Relaxed structures: P4/ncc Sr3SiO5(100) on P-3m1 La2O3(0001)

2 cells of Sr3SiO5(100) on 11 of La2O3(0001), with [001] along [5-4-10]; the film is strained by +3.4% and −4.7% in the plane and +1.7% along its normal. The learned potential PET-MAD placed the film on the substrate, for up to three pairs of terminations. DFT then relaxed up to 6 Å on each side of the interface, with the rest of the substrate held and the rest of the film rigid, and the same atoms of each slab alone.

The strained slab of P4/ncc Sr3SiO5(100) alone (120 O, 24 Si and 72 Sr atoms), relaxed in r2SCAN+rVV10:
216
Lattice="-1.9621 10.1951 0 -13.7343 -3.3984 0 0 0 33.6" pbc="T T F"
Sr -9.169 2.082 6.836
Sr -2.302 3.781 6.836
Sr -12.677 6.471 6.82
Sr -5.81 8.17 6.82
O -8.787 -1.984 7.215
O -11.389 -1.277 7.195
O -1.919 -0.284 7.215
O -4.522 0.422 7.195
O -9.608 4.516 7.22
O -2.741 6.215 7.22
O -11.763 2.877 7.257
O -4.896 4.576 7.257
Si -9.978 -1.226 8.018
Si -3.111 0.473 8.018
O -14.148 0.672 8.087
O -7.281 2.372 8.087
Sr -14.182 3.215 8.134
Si -10.865 3.947 8.102
Sr -7.315 4.914 8.134
Si -3.998 5.646 8.102
O -14.558 5.923 8.052
O -7.691 7.622 8.052
Sr -13.57 -2.02 8.158
Sr -6.703 -0.321 8.158
O -9.472 0.283 8.406
O -2.605 1.983 8.405
O -11.795 5.154 8.639
O -4.928 6.853 8.639
Sr -11.818 0.982 9.185
Sr -4.951 2.682 9.185
O -10.222 3.089 9.327
O -3.354 4.788 9.327
Sr -10.005 6.846 9.253
Sr -3.138 8.546 9.253
O -10.251 -2.117 9.367
O -3.384 -0.418 9.366
Sr -8.407 1.821 10.274
Sr -1.54 3.521 10.274
Sr -13.401 6.018 10.265
Sr -6.533 7.717 10.265
O -12.857 -0.899 10.448
O -5.99 0.8 10.448
O -8.284 5.648 10.4
O -1.417 7.347 10.4
O -13.049 2.435 10.727
O -6.181 4.135 10.727
O -7.375 -1.422 10.783
O -0.508 0.278 10.783
Si -14.326 3.091 11.497
Si -7.459 4.79 11.497
Si -13.336 -1.993 11.556
Sr -9.941 -1.294 11.637
Si -6.469 -0.294 11.556
Sr -3.074 0.406 11.637
O -10.358 1.097 11.605
O -3.491 2.796 11.605
Sr -10.922 3.777 11.59
Sr -4.055 5.476 11.59
O -11.29 6.191 11.6
O -4.423 7.891 11.6
O -8.342 3.592 12.195
O -1.475 5.291 12.195
O -12.068 -2.721 12.278
O -5.201 -1.022 12.278
O -13.813 4.164 12.623
O -6.945 5.863 12.623
O -7.323 0.517 12.669
O -0.456 2.216 12.669
Sr -12.557 0.884 12.849
Sr -5.69 2.583 12.849
Sr -9.244 6.974 12.841
Sr -2.377 8.673 12.841
Sr -9.104 1.737 13.74
Sr -2.236 3.437 13.74
Sr -12.655 6.129 13.73
Sr -5.788 7.829 13.73
O -9.061 -1.999 13.912
O -2.194 -0.3 13.912
O -11.402 2.849 13.959
O -4.535 4.548 13.959
O -11.181 -0.458 14.302
O -4.314 1.242 14.302
O -10.009 5.123 14.385
O -3.142 6.822 14.385
Sr -13.31 -1.878 15.026
Si -9.907 -1.166 15.016
Sr -6.442 -0.179 15.026
Si -3.04 0.534 15.016
O -14.876 5.897 15.035
O -8.009 7.596 15.035
O -13.895 0.799 15.058
O -7.028 2.498 15.058
Sr -14.296 3.219 15.065
Si -10.89 3.932 15.075
Sr -7.429 4.918 15.065
Si -4.022 5.631 15.075
O -9.023 0.023 15.706
O -2.156 1.722 15.706
O -12.166 4.636 15.788
O -5.299 6.335 15.788
O -10.422 -2.248 16.132
O -3.555 -0.549 16.132
O -10.04 3.102 16.179
O -3.173 4.801 16.179
Sr -11.676 1.034 16.361
Sr -4.809 2.733 16.361
Sr -10.083 6.837 16.35
Sr -3.216 8.537 16.35
Sr -8.263 1.876 17.249
Sr -1.396 3.575 17.249
Sr -13.537 5.982 17.242
Sr -6.67 7.681 17.242
O -8.303 5.616 17.423
O -1.436 7.315 17.423
O -12.831 -0.932 17.47
O -5.964 0.767 17.47
O -13.051 2.376 17.814
O -6.184 4.075 17.814
O -7.36 -1.505 17.897
O -0.493 0.194 17.897
Si -14.326 3.083 18.528
Sr -10.92 3.796 18.537
Si -7.458 4.782 18.528
Sr -4.052 5.495 18.537
O -11.319 6.214 18.547
O -4.452 7.913 18.547
Si -13.343 -2.015 18.586
Sr -9.936 -1.3 18.574
Si -6.476 -0.315 18.586
Sr -3.069 0.399 18.574
O -10.338 1.118 18.566
O -3.471 2.817 18.566
O -8.342 3.592 19.216
O -1.475 5.291 19.216
O -12.068 -2.721 19.299
O -5.201 -1.022 19.299
O -13.813 4.164 19.644
O -6.945 5.863 19.644
O -7.323 0.517 19.69
O -0.456 2.216 19.69
Sr -12.557 0.884 19.87
Sr -5.69 2.583 19.87
Sr -9.244 6.974 19.862
Sr -2.377 8.673 19.862
Sr -9.104 1.737 20.761
Sr -2.236 3.437 20.761
Sr -12.655 6.129 20.752
Sr -5.788 7.829 20.752
O -9.061 -1.999 20.934
O -2.194 -0.3 20.934
O -11.402 2.849 20.98
O -4.535 4.548 20.98
O -11.181 -0.458 21.323
O -4.314 1.242 21.323
O -10.009 5.123 21.406
O -3.142 6.822 21.406
Sr -13.316 -1.902 21.96
Si -9.913 -1.185 22.048
Sr -6.449 -0.203 21.96
Si -3.046 0.514 22.048
O -13.928 0.836 21.992
O -7.061 2.535 21.992
Sr -14.296 3.239 22.012
Sr -7.428 4.938 22.012
O -14.863 5.916 21.979
O -7.996 7.615 21.979
Si -10.892 3.926 22.105
Si -4.025 5.625 22.105
O -9.012 -0.047 22.811
O -2.144 1.652 22.811
O -12.171 4.59 22.862
O -5.304 6.29 22.862
O -10.383 -2.274 23.164
O -3.516 -0.575 23.164
O -10.073 3.073 23.21
O -3.206 4.773 23.21
Sr -11.806 0.996 23.341
Sr -4.939 2.696 23.341
Sr -9.94 6.886 23.332
Sr -3.073 8.585 23.332
O -13.012 -1.064 24.204
O -6.145 0.635 24.204
Sr -8.335 1.875 24.338
Sr -1.468 3.574 24.338
O -14.982 3.93 24.268
O -8.115 5.629 24.268
Sr -13.382 6.029 24.427
Sr -6.514 7.728 24.427
O -13.412 1.859 24.959
O -6.544 3.558 24.959
O -8.867 8.429 25.191
O -1.999 10.128 25.191
Sr -9.671 -1.146 25.46
Sr -2.804 0.553 25.46
Si -14.342 3.066 25.489
Sr -11.023 3.782 25.493
Si -7.475 4.765 25.489
Sr -4.156 5.482 25.493
O -11.057 6.341 25.53
O -4.19 8.04 25.53
Si -13.268 -1.95 25.558
Si -6.401 -0.251 25.558
O -10.665 1.101 25.573
O -3.798 2.8 25.573
O -13.445 4.133 26.335
O -6.577 5.832 26.335
O -11.855 -1.892 26.372
O -4.988 -0.193 26.372
O -7.592 0.504 26.361
O -0.725 2.203 26.361
O -8.728 4.189 26.371
O -1.861 5.888 26.371
Sr -12.547 0.547 26.811
Sr -5.68 2.246 26.811
Sr -9.171 6.631 26.784
Sr -2.304 8.33 26.784

The interface (66 La, 219 O, 24 Si and 72 Sr atoms), relaxed in r2SCAN+rVV10:
381
Lattice="-1.9621 10.1951 0 -13.7343 -3.3984 0 0 0 53.76" pbc="T T F"
O -13.736 -1.136 7.212
O -9.812 -1.136 7.212
O -5.888 -1.136 7.212
O -11.774 2.262 7.212
O -7.849 2.262 7.212
O -3.925 2.262 7.212
O -13.736 5.66 7.212
O -9.812 5.66 7.212
O -5.888 5.66 7.212
O -1.963 5.66 7.212
O -3.925 9.059 7.212
La -11.775 -2.271 7.84
La -13.737 1.127 7.84
La -9.813 1.127 7.84
La -5.889 1.127 7.84
La -1.965 1.127 7.84
La -11.775 4.525 7.84
La -7.851 4.525 7.84
La -3.927 4.525 7.84
La -9.813 7.924 7.84
La -5.889 7.924 7.84
La -1.965 7.924 7.84
O -13.732 -3.392 9.375
O -11.77 0.007 9.375
O -7.846 0.007 9.375
O -3.922 0.007 9.375
O -13.732 3.405 9.375
O -9.808 3.405 9.375
O -5.884 3.405 9.375
O -1.959 3.405 9.375
O -11.77 6.803 9.375
O -7.846 6.803 9.375
O -3.922 6.803 9.375
La -13.737 -1.135 10.869
La -9.813 -1.135 10.869
La -5.889 -1.135 10.869
La -11.775 2.263 10.869
La -7.851 2.263 10.869
La -3.927 2.263 10.869
La -13.737 5.662 10.869
La -9.813 5.662 10.869
La -5.889 5.662 10.869
La -1.965 5.662 10.869
La -3.927 9.06 10.869
O -11.77 -2.265 11.542
O -13.732 1.134 11.542
O -9.808 1.134 11.542
O -5.884 1.134 11.542
O -1.96 1.134 11.542
O -11.77 4.532 11.542
O -7.846 4.532 11.542
O -3.922 4.532 11.542
O -9.808 7.931 11.542
O -5.884 7.931 11.542
O -1.96 7.931 11.542
O -13.734 -1.133 13.308
O -9.81 -1.133 13.308
O -5.886 -1.133 13.308
O -11.772 2.266 13.308
O -7.848 2.266 13.308
O -3.924 2.266 13.308
O -13.734 5.664 13.308
O -9.81 5.664 13.308
O -5.886 5.664 13.308
O -1.962 5.664 13.308
O -3.924 9.062 13.308
La -11.772 -2.266 13.966
La -13.734 1.133 13.966
La -9.81 1.133 13.966
La -5.886 1.133 13.966
La -1.962 1.133 13.966
La -11.772 4.531 13.966
La -7.848 4.531 13.966
La -3.924 4.531 13.966
La -9.81 7.93 13.966
La -5.886 7.93 13.966
La -1.962 7.929 13.966
O -11.772 0 15.457
O -7.848 0 15.457
O -3.924 0 15.457
O 0 0 15.457
O -13.734 3.398 15.457
O -9.81 3.398 15.457
O -5.886 3.398 15.457
O -1.962 3.398 15.457
O -11.772 6.797 15.457
O -7.848 6.797 15.457
O -3.924 6.797 15.457
La -13.734 -1.133 16.948
La -9.81 -1.133 16.948
La -5.886 -1.133 16.948
La -11.772 2.266 16.948
La -7.848 2.266 16.948
La -3.924 2.266 16.948
La -13.734 5.664 16.948
La -9.81 5.664 16.948
La -5.886 5.664 16.948
La -1.962 5.664 16.948
La -3.924 9.062 16.948
O -11.772 -2.266 17.606
O -13.734 1.133 17.606
O -9.81 1.133 17.606
O -5.886 1.133 17.606
O -1.962 1.133 17.606
O -11.772 4.531 17.606
O -7.848 4.531 17.606
O -3.924 4.531 17.606
O -9.81 7.93 17.606
O -5.886 7.93 17.606
O -1.962 7.929 17.606
O -13.74 -1.123 19.308
O -9.755 -1.114 19.383
O -5.899 -1.116 19.394
O -7.893 2.21 19.363
O -11.73 2.279 19.35
O -5.928 5.614 19.396
O -9.85 5.694 19.435
O -1.953 5.704 19.36
O -3.843 9.046 19.363
O -3.953 2.235 19.616
O -13.734 5.697 19.565
La -5.989 1.109 20.01
La -1.854 1.074 19.998
La -7.933 4.487 20.045
La -3.874 4.647 20.002
La -5.819 7.923 20.044
La -11.755 -2.144 20.079
La -9.873 1.121 20.105
La -13.722 1.152 20.079
La -11.786 4.492 20.052
La -9.788 7.936 20.128
La -1.982 7.874 20.204
O -3.978 6.702 21.292
O -12.06 0.027 21.524
O -9.752 3.183 21.529
O -13.476 3.328 21.486
O -6.188 3.36 21.503
O -1.809 3.364 21.51
O -13.788 -3.104 21.632
O -3.733 -0.16 21.643
O -7.644 6.968 21.592
O -7.744 -0.196 21.75
O -12.037 7.335 21.849
La -3.893 2.298 22.404
La -5.887 5.548 22.738
La -5.549 -1.127 23.049
La -13.909 -1.048 23.003
La -13.781 5.938 22.952
La -7.86 2.28 23.113
La -11.777 2.54 23.052
O -1.971 7.955 23.284
La -9.319 -1.184 23.421
O -3.963 4.396 23.375
O -5.736 1.235 23.533
La -3.897 9.246 23.479
La -2.056 5.671 23.639
O -9.891 1.069 23.657
O -2.261 1.393 23.79
O -5.632 7.614 23.78
O -12.063 4.672 23.861
O -13.695 1.241 24.035
O -7.403 4.345 24.161
O -12.46 -2.443 24.332
O -9.191 8.279 24.374
La -9.013 5.907 24.947
Sr -11.901 0.111 25.398
Sr -4.471 1.776 25.525
O -9.939 -1.111 25.825
O -4.158 -0.608 25.835
O -3.54 9.081 26.019
O -2.83 5.646 26.052
Sr -5.375 6.944 26.085
Sr -12.356 5.02 26.199
O -9.656 4.03 26.278
O -11.681 2.256 26.528
O -10.587 6.881 26.462
Sr -13.285 -2.94 26.704
O -4.771 3.83 26.689
O -7.634 6.39 26.732
Sr -6.495 -1.158 26.824
Si -2.854 -0.479 26.846
Si -9.664 -2.171 27.015
Sr -7.227 3.567 27.132
O -13.206 -0.533 27.226
O -6.351 1.24 27.158
Si -3.598 4.803 27.241
Sr -14.151 2.003 27.279
Si -10.498 3.074 27.303
O -14.31 4.451 27.315
O -2.525 1.021 27.362
O -12.915 7.162 27.503
O -9.494 2.139 28.143
O -5.125 8.715 28.093
O -2.526 4.052 28.188
O -4.371 5.886 28.208
O -8.986 -1.363 28.279
O -11.238 4.118 28.341
Sr -2.75 7.798 28.389
Sr -11.192 0.146 28.596
Sr -9.664 6.124 28.596
Sr -4.381 1.996 28.666
Sr -0.937 2.614 29.199
Sr -7.829 0.929 29.295
Sr -13.164 5.263 29.384
O -6.278 3.112 29.536
Sr -6.125 6.966 29.479
O -8.427 8.075 29.523
O -13.07 1.385 29.571
O -15.513 6.418 29.552
O -8.341 4.677 29.946
O -1.453 6.375 29.945
O -11.979 -1.642 30.142
O -5.118 0.1 30.144
Sr -10.456 3.219 30.628
Sr -3.485 4.965 30.619
Si -12.936 -2.813 30.737
Si -6.04 -1.108 30.731
O -10.022 0.761 30.719
Si -13.919 2.244 30.662
O -3.14 2.452 30.697
Si -7.072 3.954 30.666
O -11.041 5.974 30.697
Sr -9.475 -1.838 30.817
Sr -2.59 -0.199 30.784
O -4.161 7.594 30.792
O -7.352 -0.443 31.441
O -0.485 1.257 31.441
O -13.04 3.44 31.358
O -6.173 5.139 31.358
O -14.437 1.169 31.786
O -7.57 2.868 31.786
O -14.059 6.515 31.832
O -7.192 8.214 31.832
Sr -12.138 0.058 32.004
Sr -5.271 1.757 32.004
Sr -8.825 6.148 32.012
Sr -1.958 7.847 32.012
Sr -8.727 0.902 32.893
Sr -1.86 2.602 32.893
Sr -12.279 5.294 32.903
Sr -5.412 6.994 32.903
O -10.359 -1.164 33.075
O -3.492 0.535 33.075
O -9.98 4.183 33.122
O -3.113 5.882 33.122
O -11.373 1.909 33.548
O -4.506 3.608 33.548
O -10.202 7.49 33.465
O -3.334 9.189 33.465
Sr -12.978 -2.984 34.189
Si -9.513 -1.998 34.179
Sr -6.111 -1.285 34.189
O -13.374 -0.564 34.198
Si -2.646 -0.298 34.179
O -6.506 1.135 34.198
Sr -13.953 2.114 34.228
Si -10.493 3.1 34.238
Sr -7.086 3.813 34.228
O -14.354 4.534 34.22
Si -3.625 4.799 34.238
O -7.487 6.233 34.22
O -12.359 7.009 34.869
O -5.492 8.708 34.869
O -9.216 2.396 34.951
O -2.349 4.095 34.951
O -8.998 -0.915 35.295
O -2.131 0.784 35.295
O -11.342 3.93 35.341
O -4.475 5.629 35.341
Sr -11.299 0.195 35.513
Sr -4.432 1.894 35.513
Sr -9.706 5.998 35.523
Sr -2.839 7.697 35.523
Sr -7.845 1.05 36.405
Sr -0.978 2.749 36.405
Sr -13.119 5.156 36.412
Sr -6.252 6.855 36.412
O -13.079 1.416 36.585
O -6.212 3.115 36.585
O -15.418 6.264 36.633
O -8.551 7.964 36.633
O -8.332 4.656 36.977
O -1.464 6.355 36.977
O -12.06 -1.658 37.06
O -5.193 0.041 37.06
Si -12.944 -2.848 37.748
Sr -9.484 -1.863 37.737
Si -6.077 -1.149 37.748
Sr -2.617 -0.164 37.737
O -10.063 0.818 37.709
Si -13.924 2.25 37.691
O -3.196 2.517 37.709
Sr -10.463 3.236 37.7
Si -7.057 3.949 37.691
Sr -3.595 4.935 37.7
O -11.044 5.914 37.729
O -4.177 7.613 37.729
O -13.04 3.44 38.379
O -6.173 5.139 38.379
O -7.352 -0.443 38.462
O -0.485 1.257 38.462
O -14.437 1.169 38.807
O -7.57 2.868 38.807
O -14.059 6.515 38.853
O -7.192 8.214 38.853
Sr -12.138 0.058 39.025
Sr -5.271 1.757 39.025
Sr -8.825 6.148 39.033
Sr -1.958 7.847 39.033
Sr -8.727 0.902 39.914
Sr -1.86 2.602 39.914
Sr -12.279 5.294 39.924
Sr -5.412 6.994 39.924
O -10.359 -1.164 40.096
O -3.492 0.535 40.096
O -9.98 4.183 40.143
O -3.113 5.882 40.143
O -10.202 7.49 40.486
O -3.334 9.189 40.486
O -11.373 1.909 40.569
O -4.506 3.608 40.569
Sr -12.933 -2.992 41.22
Si -9.509 -1.986 41.203
Sr -6.066 -1.293 41.22
O -13.386 -0.579 41.151
Si -2.642 -0.287 41.203
O -6.519 1.12 41.151
Sr -13.948 2.135 41.243
Sr -7.081 3.834 41.243
O -14.328 4.546 41.173
O -7.461 6.245 41.173
Si -10.495 3.1 41.252
Si -3.628 4.799 41.252
O -9.228 2.426 42.012
O -2.361 4.125 42.012
O -12.338 7.038 41.962
O -5.471 8.737 41.962
O -9.018 -0.903 42.319
O -2.151 0.796 42.319
O -11.354 3.94 42.341
O -4.487 5.639 42.341
Sr -9.653 6.001 42.471
Sr -2.786 7.7 42.471
Sr -11.346 0.202 42.623
Sr -4.479 1.901 42.623
Sr -7.785 0.996 43.334
Sr -0.917 2.695 43.334
O -13.208 1.328 43.516
O -6.341 3.027 43.516
Sr -13.099 5.09 43.511
Sr -6.232 6.789 43.511
O -15.395 6.206 43.572
O -8.528 7.905 43.572
O -14.979 3.18 43.91
O -8.112 4.879 43.91
O -12.332 -1.604 43.96
O -5.464 0.096 43.96
Sr -9.771 -2.066 44.591
Sr -2.903 -0.367 44.591
Sr -10.441 3.282 44.586
Sr -3.574 4.982 44.586
Si -12.972 -2.887 44.712
Si -6.105 -1.188 44.712
Si -13.883 2.218 44.681
Si -7.016 3.917 44.681
O -10.711 5.943 44.747
O -3.844 7.642 44.747
O -9.946 0.808 44.793
O -3.079 2.507 44.793
O -12.839 3.247 45.367
O -5.972 4.947 45.367
O -7.484 -0.853 45.555
O -0.617 0.847 45.555
O -13.81 6.544 45.582
O -6.942 8.243 45.582
O -7.952 3.015 45.697
O -1.084 4.714 45.697
Sr -8.648 6.296 45.793
Sr -1.781 7.995 45.793
Sr -8.605 0.956 46.558
Sr -1.738 2.656 46.558

The strained slab of P4/ncc Sr3SiO5(100) alone (120 O, 24 Si and 72 Sr atoms), relaxed in r2SCAN+rVV10:
216
Lattice="-1.9621 10.1951 0 -13.7343 -3.3984 0 0 0 34.56" pbc="T T F"
Sr -12.074 0.146 6.695
Sr -4.617 1.612 6.859
O -3.887 -0.821 7.056
O -10.704 -1.518 7.41
Sr -5.205 6.949 7.423
Sr -11.962 5.243 7.473
O -9.653 4.165 7.69
O -2.761 5.849 7.692
O -10.204 7.511 7.681
O -11.563 2.182 7.786
O -4.697 3.895 7.819
O -3.178 9.33 7.782
Si -2.715 -0.393 8.172
Si -9.524 -2.034 8.421
Sr -6.17 -1.393 8.388
O -6.206 1.136 8.43
O -2.793 1.211 8.379
Sr -12.855 -3.038 8.493
O -13.298 -0.421 8.463
O -14.03 4.726 8.508
O -7.196 6.431 8.549
Si -10.431 3.076 8.607
Sr -7.21 3.912 8.642
Si -3.592 4.816 8.63
Sr -14.152 2.266 8.723
O -12.192 6.912 9.241
O -9.042 -0.941 9.531
O -9.413 2.173 9.454
O -5.085 8.933 9.519
O -2.621 3.987 9.613
O -4.448 5.813 9.626
O -11.278 4.002 9.671
Sr -2.79 7.809 9.727
Sr -9.645 6.073 9.776
Sr -11.174 0.287 9.901
Sr -4.349 1.99 10.012
Sr -7.761 0.938 10.538
Sr -0.921 2.706 10.551
Sr -13.035 5.211 10.791
Sr -6.157 6.984 10.781
O -13.075 1.381 10.896
O -6.237 3.121 10.866
O -15.455 6.407 10.853
O -8.517 8.066 10.873
O -8.311 4.668 11.224
O -1.394 6.389 11.193
O -12.008 -1.642 11.368
O -5.137 0.08 11.439
Sr -3.523 4.967 11.941
Si -12.925 -2.808 12.049
Sr -9.451 -1.835 12.037
O -10.043 0.781 12.048
Si -13.905 2.25 11.987
O -3.115 2.422 12.044
Sr -10.38 3.23 11.97
Si -7.055 3.959 11.986
Si -6.055 -1.114 12.056
Sr -2.613 -0.218 12.115
O -10.99 5.942 12.055
O -4.103 7.596 12.11
O -13.032 3.445 12.673
O -6.165 5.144 12.673
O -7.344 -0.438 12.756
O -0.477 1.262 12.756
O -14.429 1.174 13.101
O -7.562 2.873 13.101
O -14.051 6.52 13.147
O -7.184 8.219 13.147
Sr -12.13 0.063 13.319
Sr -5.263 1.762 13.319
Sr -8.817 6.153 13.327
Sr -1.95 7.852 13.327
Sr -8.719 0.907 14.208
Sr -1.852 2.607 14.208
Sr -12.271 5.299 14.218
Sr -5.404 6.998 14.218
O -10.351 -1.159 14.39
O -3.484 0.54 14.39
O -9.972 4.188 14.437
O -3.105 5.887 14.437
O -10.194 7.495 14.78
O -3.326 9.194 14.78
O -11.365 1.914 14.863
O -4.498 3.613 14.863
Sr -12.97 -2.979 15.504
Si -9.505 -1.993 15.494
Sr -6.103 -1.28 15.504
O -13.366 -0.559 15.513
Si -2.638 -0.294 15.494
O -6.498 1.14 15.513
Sr -13.945 2.119 15.543
Sr -7.078 3.818 15.543
O -14.346 4.539 15.535
O -7.479 6.238 15.535
Si -10.485 3.105 15.553
Si -3.617 4.804 15.553
O -12.351 7.014 16.184
O -5.484 8.713 16.184
O -9.208 2.401 16.266
O -2.341 4.1 16.266
O -8.99 -0.91 16.61
O -2.123 0.789 16.61
O -11.334 3.935 16.657
O -4.467 5.634 16.657
Sr -11.291 0.2 16.828
Sr -4.424 1.899 16.828
Sr -9.698 6.003 16.839
Sr -2.831 7.702 16.839
Sr -7.837 1.054 17.72
Sr -0.97 2.754 17.72
Sr -13.111 5.161 17.727
Sr -6.244 6.86 17.727
O -13.071 1.421 17.901
O -6.204 3.12 17.901
O -15.41 6.269 17.948
O -8.543 7.969 17.948
O -8.324 4.661 18.292
O -1.456 6.36 18.292
O -12.052 -1.653 18.375
O -5.185 0.046 18.375
O -10.055 0.822 19.024
Si -13.916 2.255 19.006
O -3.188 2.522 19.024
Sr -10.455 3.241 19.015
Si -7.049 3.954 19.006
Sr -3.587 4.94 19.015
O -11.036 5.919 19.044
O -4.169 7.618 19.044
Si -12.936 -2.843 19.064
Sr -9.476 -1.858 19.052
Si -6.069 -1.144 19.064
Sr -2.609 -0.159 19.052
O -13.032 3.445 19.694
O -6.165 5.144 19.694
O -7.344 -0.438 19.777
O -0.477 1.262 19.777
O -14.429 1.174 20.122
O -7.562 2.873 20.122
O -14.051 6.52 20.168
O -7.184 8.219 20.168
Sr -12.13 0.063 20.34
Sr -5.263 1.762 20.34
Sr -8.817 6.153 20.348
Sr -1.95 7.852 20.348
Sr -8.719 0.907 21.23
Sr -1.852 2.607 21.23
Sr -12.271 5.299 21.239
Sr -5.404 6.998 21.239
O -10.351 -1.159 21.412
O -3.484 0.54 21.412
O -9.972 4.188 21.458
O -3.105 5.887 21.458
O -10.194 7.495 21.801
O -3.326 9.194 21.801
O -11.365 1.914 21.884
O -4.498 3.613 21.884
Sr -12.925 -2.987 22.535
Si -9.501 -1.982 22.518
Sr -6.058 -1.288 22.535
O -13.378 -0.574 22.466
Si -2.634 -0.282 22.518
O -6.511 1.125 22.466
O -14.32 4.551 22.488
O -7.453 6.25 22.488
Sr -13.94 2.139 22.558
Si -10.487 3.105 22.567
Sr -7.073 3.839 22.558
Si -3.62 4.804 22.567
O -9.22 2.431 23.327
O -2.353 4.13 23.327
O -12.33 7.043 23.277
O -5.463 8.742 23.277
O -9.01 -0.899 23.635
O -2.143 0.801 23.635
O -11.346 3.945 23.656
O -4.479 5.644 23.656
Sr -9.645 6.006 23.786
Sr -2.778 7.705 23.786
Sr -11.338 0.207 23.938
Sr -4.471 1.906 23.938
Sr -7.777 1.001 24.649
Sr -0.91 2.7 24.649
O -13.2 1.333 24.831
O -6.333 3.032 24.831
Sr -13.091 5.095 24.826
Sr -6.224 6.794 24.826
O -15.387 6.211 24.887
O -8.52 7.91 24.887
O -14.971 3.185 25.225
O -8.104 4.884 25.225
O -12.324 -1.599 25.275
O -5.456 0.101 25.275
Sr -9.763 -2.061 25.906
Sr -2.895 -0.362 25.906
Sr -10.433 3.287 25.901
Sr -3.566 4.986 25.901
Si -12.964 -2.882 26.027
Si -6.097 -1.183 26.027
Si -13.875 2.223 25.996
Si -7.008 3.922 25.996
O -9.938 0.813 26.108
O -3.071 2.512 26.108
O -10.703 5.948 26.062
O -3.836 7.647 26.062
O -12.831 3.252 26.682
O -5.964 4.951 26.682
O -7.476 -0.848 26.87
O -0.609 0.851 26.87
O -13.802 6.549 26.897
O -6.934 8.248 26.897
O -7.944 3.02 27.012
O -1.076 4.719 27.012
Sr -8.64 6.301 27.108
Sr -1.773 8 27.108
Sr -8.597 0.961 27.873
Sr -1.73 2.66 27.873
